Relaxed structures from a DFT study of the asymmetric 40.5° grain boundary (5 -14 3)/(-5 -13 6) (Σ23) in fluorite CoSi2

They can include metastable forms and reference structures, such as a clean host or a free molecule. Learned potentials proposed many of the starting structures, and made any amorphous part.

A form of the boundary (174 Co and 348 Si atoms), relaxed in r2SCAN:
522
Lattice="14.5572 0 0.0103 -4.8524 14.7181 -0.0095 3.2836 -1.4006 30.8629" pbc="T T T"
Si 2.407 3.697 0.034
Co 4.852 7.359 0
Si 8.748 5.288 0.172
Co 11.157 8.948 0.195
Si -0.992 12.63 0.17
Co 2.913 10.546 0.32
Si 5.36 14.233 0.346
Si 0.481 6.875 0.371
Si 1.936 1.129 0.515
Si 6.814 8.461 0.5
Co 9.224 12.141 0.535
Si 8.256 2.729 0.719
Si -1.46 10.058 0.718
Co 0.965 13.757 0.665
Co 12.145 0.645 0.883
Si -0.006 4.332 0.886
Si 4.853 11.665 0.869
Co 3.879 2.265 1.049
Si -3.402 13.275 1.045
Si 6.314 5.934 1.065
Si 7.756 0.149 1.225
Co 10.209 3.851 1.213
Si -1.955 7.501 1.26
Si 14.075 1.786 1.412
Co 1.932 5.454 1.443
Si 4.375 9.12 1.394
Si 5.833 3.359 1.597
Co 8.284 7.047 1.569
Si 10.647 10.69 1.61
Si 2.438 12.321 1.7
Si 12.137 4.983 1.76
Co -0.004 8.616 1.774
Si 3.895 6.555 1.937
Co 6.343 10.229 1.886
Si 8.74 13.913 1.93
Si 5.356 0.816 2.04
Co -1.967 11.819 2.117
Si 10.208 8.163 2.153
Si 1.947 9.729 2.241
Si 11.656 2.404 2.3
Co 4.375 13.45 2.265
Co 0.975 0.331 2.451
Si 3.411 4.025 2.467
Si 8.274 11.356 2.477
Si 9.729 5.59 2.642
Si -0.011 12.935 2.558
Co 7.305 1.896 2.655
Co 13.584 3.558 2.834
Si 6.334 14.553 2.805
Si 1.444 7.193 2.881
Si 2.9 1.482 2.964
Co 5.371 5.122 3.031
Si 7.783 8.807 2.972
Si 9.253 3.026 3.138
Co 11.657 6.706 3.243
Si -0.505 10.365 3.166
Si 5.889 12.032 3.228
Co 3.405 8.314 3.337
Si 0.965 4.688 3.392
Si 7.324 6.252 3.469
Si -2.441 13.591 3.485
Co 9.691 9.917 3.631
Co 1.451 11.51 3.596
Si 8.716 0.429 3.715
Si -0.939 7.819 3.722
Si 0.515 2.128 3.84
Si 5.365 9.437 3.808
Co 4.369 -0.002 3.911
Co 7.797 13.126 3.912
Si 6.807 3.645 4.01
Si -2.924 11.019 4.016
Si 3.385 12.634 4.144
Co 10.664 1.563 4.237
Si 13.108 5.267 4.302
Si 9.722 14.248 4.345
Co 2.441 3.262 4.412
Si 4.848 6.906 4.372
Si 6.308 1.055 4.519
Co 8.795 4.749 4.584
Si 11.097 8.424 4.635
Si 2.919 10.11 4.644
Si 12.614 2.735 4.745
Si 4.368 4.339 4.94
Co 0.49 6.415 4.893
Co 6.821 8.034 4.904
Si 0.951 13.25 4.95
Si 9.2 11.692 5.005
Co -1.481 9.529 5.138
Co 4.941 11.262 5.101
Si 10.716 5.893 5.177
Si 12.166 0.168 5.291
Si 3.925 1.779 5.302
Si 2.448 7.589 5.298
Si 0.501 10.751 5.521
Co -3.372 12.789 5.537
Si 8.707 9.204 5.593
Si 10.243 3.27 5.704
Co 2.814 14.259 5.748
Co 14.135 1.326 5.766
Si 8.327 6.597 5.777
Si -1.344 13.939 5.824
Si 2.006 4.999 5.9
Si 6.832 12.395 5.86
Co 5.851 2.786 6.006
Si 9.75 0.698 6.089
Co 12.136 4.413 6.316
Si 6.338 9.852 6.291
Si -1.821 11.383 6.266
Si 1.596 2.467 6.369
Si 7.588 4.248 6.362
Co 3.956 6.155 6.43
Si 0.077 8.175 6.355
Si 1.156 0.012 6.562
Si 4.46 12.95 6.568
Si 6.065 6.866 6.655
Co 10.038 7.644 6.726
Co 1.964 9.466 6.656
Si 7.562 1.496 6.8
Si -0.509 5.615 6.773
Si 3.91 10.544 6.892
Si 12.108 8.678 6.958
Co 0.054 12.565 6.951
Si 13.748 3.096 7.205
Co 8.208 11.037 7.152
Co 3.205 0.907 7.265
Si 5.376 4.617 7.321
Co 6.309 14.193 7.324
Si 10.232 11.938 7.4
Si 13.113 0.697 7.633
Si 11.603 6.161 7.622
Si 3.648 8.193 7.595
Co 6.005 0.25 7.895
Co 1.12 4.182 7.88
Si 2.154 12.937 7.85
Co 9.615 1.943 7.98
Si 9.97 9.561 8.093
Co -2.442 13.203 8.065
Si 4.995 2.273 8.261
Si 11.121 3.627 8.315
Si 8.598 3.916 8.362
Si 2.868 6.015 8.448
Co -1.123 7.382 8.364
Co 5.279 9.749 8.462
Si -1.134 11.394 8.455
Si 8.055 13.147 8.466
Si 6.493 7.927 8.618
Si 1.224 10.529 8.741
Si 1.636 0.519 8.845
Co 1.682 8.076 8.776
Si 4.617 12.012 8.856
Si 0.452 5.983 8.984
Si 8.947 7.53 9.001
Si 4.138 -0.057 9.222
Si 7.494 1.675 9.169
Co 10.001 5.538 9.15
Co 6.428 3.767 9.313
Si 12.322 9.193 9.272
Si 6.956 11.141 9.261
Co 3.061 2.081 9.505
Co 14.162 0.312 9.633
Si 13.374 2.53 9.585
Si 10.382 13.033 9.604
Si 5.618 5.822 9.662
Si 10.015 0.628 9.765
Si 2.291 4.117 9.832
Si 3.431 9.81 9.845
Co 2.618 11.996 9.918
Co 6.207 13.266 9.89
Si 11.592 6.914 10.041
Si 1.696 14.133 10.077
Si 0.066 8.42 10.198
Si 7.959 5.158 10.327
Co 10.356 8.906 10.342
Co -0.756 10.491 10.321
Co 11.299 2.484 10.539
Si -1.757 12.606 10.457
Si 4.576 3.524 10.579
Co 0.194 4.175 10.612
Co 7.152 7.279 10.604
Si 1.059 1.974 10.719
Co 3.664 5.68 10.668
Si 5.957 9.3 10.698
Si 9.485 10.961 10.661
Si 12.26 0.337 10.862
Si 2.535 7.685 10.896
Si 4.099 13.4 11.04
Co 8.058 0.807 11.13
Si 10.452 4.503 11.113
Si -0.788 6.173 11.139
Si 0.75 11.92 11.289
Co -0.247 14.011 11.338
Si 7.049 2.92 11.404
Co 9.456 6.695 11.374
Si 11.859 10.338 11.55
Co 7.411 10.915 11.517
Si 3.619 1.351 11.595
Si 8.41 8.864 11.597
Co 10.901 12.399 11.678
Si 14.727 -0.253 11.819
Si 5.072 7.1 11.808
Si 12.78 3.9 11.88
Si 1.693 5.512 11.933
Co 4.033 9.136 11.902
Si 9.47 2.32 12.127
Si 3.09 11.248 12.11
Si 6.457 12.903 12.07
Co 11.8 6.041 12.169
Co 0.626 7.561 12.194
Si 6.09 0.692 12.412
Co 8.528 4.452 12.395
Si -0.26 9.694 12.417
Si 10.944 8.171 12.506
Co 5.117 2.771 12.629
Si 7.421 6.457 12.716
Si -2.192 13.882 12.667
Co 1.634 1.234 12.785
Si 4.109 4.858 12.806
Si 8.892 12.27 12.822
Si 0.674 3.329 12.871
Si 5.506 10.616 12.938
Co 12.757 -0.349 12.99
Si 11.802 1.73 12.954
Si 2.122 9.021 13.178
Co 4.534 12.684 13.195
Si 8.457 0.064 13.279
Si 13.256 7.447 13.388
Co 1.192 11.123 13.411
Si 0.218 13.213 13.492
Si 9.942 5.844 13.555
Co 8.944 7.937 13.603
Co 12.352 9.539 13.61
Si 6.548 4.229 13.681
Si 3.143 2.625 13.842
Si 7.929 10.041 13.8
Si 11.368 11.611 13.77
Co 5.522 6.302 13.896
Si 14.255 1.06 14.008
Co 13.256 3.148 14.004
Co 2.151 4.701 13.993
Si 4.536 8.386 14.045
Si 10.832 -0.547 14.232
Co 9.914 1.564 14.26
Si 12.329 5.231 14.313
Si 1.185 6.781 14.251
Co 6.542 -0.068 14.532
Si 8.93 3.619 14.533
Si 2.634 12.546 14.453
Si 5.572 1.999 14.734
Si -0.733 10.961 14.678
Co -1.719 13.053 14.749
Si 10.364 9.384 14.764
Si 2.147 0.416 14.902
Si 6.995 7.783 14.884
Co 9.369 11.452 14.898
Co 6.01 9.845 15.044
Si 3.586 6.144 15.103
Si 8.404 13.539 15.085
Si 0.166 4.552 15.157
Si 11.36 2.987 15.345
Co 2.604 8.241 15.274
Si 5.012 11.917 15.306
Co -0.774 6.652 15.43
Si 1.65 10.318 15.515
Si 7.998 1.388 15.554
Co 10.406 5.063 15.586
Si 12.844 8.752 15.703
Si 4.606 -0.234 15.775
Co 7 3.46 15.816
Si 9.424 7.161 15.757
Co 3.641 1.853 15.962
Si 6.016 5.521 15.976
Si 10.863 12.888 15.958
Co 14.729 0.252 16.111
Si 2.646 3.921 16.096
Si 7.438 11.306 16.126
Si 13.743 2.343 16.182
Si 4.08 9.686 16.327
Co 6.468 13.372 16.328
Si 10.376 0.759 16.407
Si 0.681 8.074 16.547
Si 11.825 6.524 16.609
Co 3.096 11.741 16.6
Si 2.178 13.851 16.628
Si 8.474 4.919 16.815
Co 10.859 8.603 16.867
Co -0.246 10.156 16.856
Si -1.245 12.244 16.852
Co 7.488 7.002 16.964
Si 9.867 10.68 17.018
Si 1.642 1.694 17.09
Si 5.081 3.264 17.06
Co 0.658 3.765 17.25
Si 6.462 9.076 17.179
Co 4.066 5.368 17.257
Si 3.068 7.461 17.305
Si 12.792 0.091 17.368
Co 11.818 2.181 17.449
Si -0.246 5.858 17.472
Si 4.553 13.24 17.581
Co 8.476 0.62 17.665
Si 10.888 4.283 17.682
Si 7.505 2.689 17.922
Si 1.208 11.575 17.906
Co 0.253 13.653 17.87
Si 4.119 1.034 18.038
Si 12.336 9.975 17.989
Si 5.589 6.848 18.144
Si 8.901 8.446 18.054
Co 11.376 12.071 18.075
Si 15.202 -0.577 18.193
Co 7.893 10.533 18.231
Si 13.27 3.611 18.443
Si 2.066 5.133 18.354
Si 6.92 12.613 18.448
Co 4.482 8.853 18.465
Co 12.385 5.744 18.666
Co 1.21 7.264 18.691
Si 3.54 10.984 18.733
Si 6.553 0.402 18.79
Si 9.92 2.057 18.75
Si 11.318 7.792 18.927
Co 8.977 4.169 18.958
Si 0.23 9.405 18.98
Si -1.717 13.557 19.041
Si 7.938 6.205 19.052
Co 2.109 0.906 19.182
Co 5.599 2.39 19.343
Si 1.151 2.966 19.31
Si 4.6 4.44 19.263
Si 9.391 11.954 19.265
Co 13.258 -0.707 19.522
Co 3.554 6.609 19.486
Si 5.961 10.385 19.456
Si 12.26 1.384 19.571
Si 13.798 7.132 19.721
Si 2.558 8.802 19.747
Co 4.952 12.498 19.73
Si 8.911 -0.096 19.82
Si 10.475 5.619 19.964
Si 0.751 12.968 19.998
Si 11.951 11.331 20.141
Si 3.525 2.344 20.199
Si 7.053 4.004 20.162
Co 9.346 7.624 20.192
Co 12.816 9.13 20.248
Co 5.858 6.025 20.256
Si 8.434 9.781 20.281
Co 1.711 10.821 20.321
Si 14.767 0.699 20.403
Co 13.766 2.814 20.539
Co 2.654 4.399 20.518
Si 5.051 8.147 20.533
Si 12.944 4.885 20.662
Si 11.314 -0.829 20.783
Si 1.418 6.391 20.819
Co 10.392 1.309 20.942
Co 6.803 0.038 20.97
Si 9.579 3.495 21.015
Si 10.719 9.188 21.028
Si 2.995 12.677 21.095
Si 7.392 7.482 21.198
Co -1.152 12.993 21.227
Si 2.628 0.272 21.256
Si -0.364 10.775 21.275
Co 9.949 11.224 21.355
Co 6.582 9.537 21.547
Si 6.054 2.164 21.599
Si 0.688 4.112 21.588
Si 8.872 13.361 21.638
Co 3.009 7.767 21.71
Si 5.516 11.629 21.691
Si 4.063 5.774 21.859
Si 12.558 7.322 21.876
Si 8.393 1.293 22.004
Si 11.375 12.785 22.015
Si 11.787 2.776 22.119
Co 11.328 5.228 22.084
Si 6.517 5.378 22.242
Si 4.955 0.158 22.394
Si 14.144 1.91 22.405
Co 7.731 3.556 22.398
Si 10.142 7.29 22.412
Co 14.134 5.923 22.496
Si 4.412 9.389 22.498
Si 1.889 9.678 22.545
Si 8.015 11.032 22.599
Co 15.452 0.102 22.795
Si 3.04 3.743 22.767
Co 3.395 11.362 22.881
Si 10.856 0.367 23.01
Co 11.89 9.123 22.98
Co 7.005 13.055 22.965
Si 1.407 7.144 23.238
Si -0.103 12.607 23.228
Si 9.362 5.111 23.265
Co 6.701 -0.888 23.536
Si 2.778 1.366 23.46
Si 7.634 8.688 23.539
Co 9.805 12.398 23.595
Co 4.802 2.268 23.708
Si -0.738 10.208 23.655
Co 12.956 0.74 23.909
Si 0.902 4.627 23.902
Si 9.1 2.76 23.968
Co 2.972 5.66 24.134
Si 13.519 7.689 24.087
Si 5.448 11.808 24.06
Co 11.046 3.839 24.204
Si 6.945 6.439 24.205
Si 8.55 0.354 24.292
Si 11.854 13.292 24.298
Co 9.054 7.15 24.43
Si 12.933 5.129 24.505
Co 0.874 8.892 24.544
Si 5.423 9.057 24.498
Si 11.414 10.838 24.492
Si 14.831 1.922 24.594
Si 6.672 3.453 24.569
Si 3.26 12.606 24.771
Co 7.159 10.519 24.854
Si 14.354 -0.634 25.036
Si 6.178 0.909 25
Si 11.004 8.306 24.96
Co 10.196 -0.954 25.112
Si 4.683 6.708 25.083
Co -1.125 11.978 25.094
Si 2.767 10.035 25.156
Co 16.382 0.515 25.323
Si 12.509 2.554 25.339
Si 4.303 4.1 25.267
Si 10.562 5.716 25.562
Si 9.085 11.526 25.558
Si 0.844 13.136 25.569
Co 14.491 3.775 25.722
Si 2.294 7.411 25.683
Co 8.069 2.043 25.759
Si 12.059 0.054 25.91
Si 3.81 1.612 25.855
Si 8.642 8.966 25.92
Co 6.189 5.27 25.956
Co 12.52 6.89 25.967
Si 0.397 10.569 26.115
Si 10.091 3.195 26.216
Si 1.913 4.881 26.225
Co 4.215 8.555 26.276
Si 6.703 12.25 26.341
Co 10.569 10.043 26.448
Si 3.288 -0.944 26.515
Si 8.162 6.398 26.488
Si -0.098 8.038 26.558
Co 2.346 11.742 26.623
Si 9.626 0.671 26.716
Si 15.934 2.286 26.844
Si 6.203 9.66 26.85
Co 5.213 0.178 26.948
Co 8.641 13.307 26.949
Si 12.495 11.176 27.02
Si 7.645 3.867 27.052
Si 13.949 5.486 27.138
Si 4.294 12.875 27.145
Co 3.319 3.388 27.23
Co 11.56 1.795 27.264
Si 15.452 -0.287 27.375
Si 5.686 7.053 27.391
Co 9.605 4.991 27.523
Si 12.045 8.617 27.468
Si 7.121 1.273 27.632
Co 1.353 6.599 27.617
Si 13.515 2.939 27.694
Si 3.757 10.278 27.722
Co 7.639 8.183 27.829
Si 5.227 4.498 27.888
Si 10.11 11.822 27.896
Si 11.566 6.111 27.979
Co -0.573 9.747 28.026
Si 6.676 -1.248 28.055
Si 3.281 7.715 28.218
Co 5.705 11.408 28.205
Si 13.021 0.37 28.302
Si 4.736 1.949 28.383
Si 9.599 9.28 28.393
Co 12.035 12.974 28.409
Co 8.635 -0.146 28.595
Si 11.063 3.575 28.619
Si 1.354 10.901 28.56
Co 14.977 1.485 28.743
Si 2.802 5.141 28.707
Si 7.654 12.489 28.82
Si 4.27 -0.609 28.93
Si 9.116 6.75 28.923
Co 6.667 3.076 28.974
Co 13.014 4.689 29.086
Si 0.873 8.322 29.1
Si 10.572 0.984 29.16
Si 2.363 2.615 29.25
Co 4.726 6.258 29.291
Si 7.177 9.946 29.263
Co 11.078 7.85 29.417
Si -1.065 11.518 29.448
Si 8.636 4.185 29.466
Si 14.965 5.804 29.6
Co 2.801 9.454 29.647
Si 5.254 13.155 29.635
Si 16.412 0.029 29.815
Si 6.696 7.371 29.795
Co 9.131 11.039 29.811
Si 8.157 1.639 29.991
Si 13.016 8.972 29.974
Co 0.865 12.66 29.977
Si 14.47 3.247 30.142
Si 4.754 10.576 30.141
Co 12.045 -0.453 30.196
Co 3.786 1.163 30.325
Si 11.074 12.176 30.345
Si 6.196 4.844 30.36
Si 7.65 -0.929 30.514
Co 10.097 2.759 30.54
Si 12.529 6.429 30.489
Si 14.002 0.675 30.69
Co 1.853 4.357 30.665
Si 4.262 8.017 30.688
Si 10.603 9.607 30.826
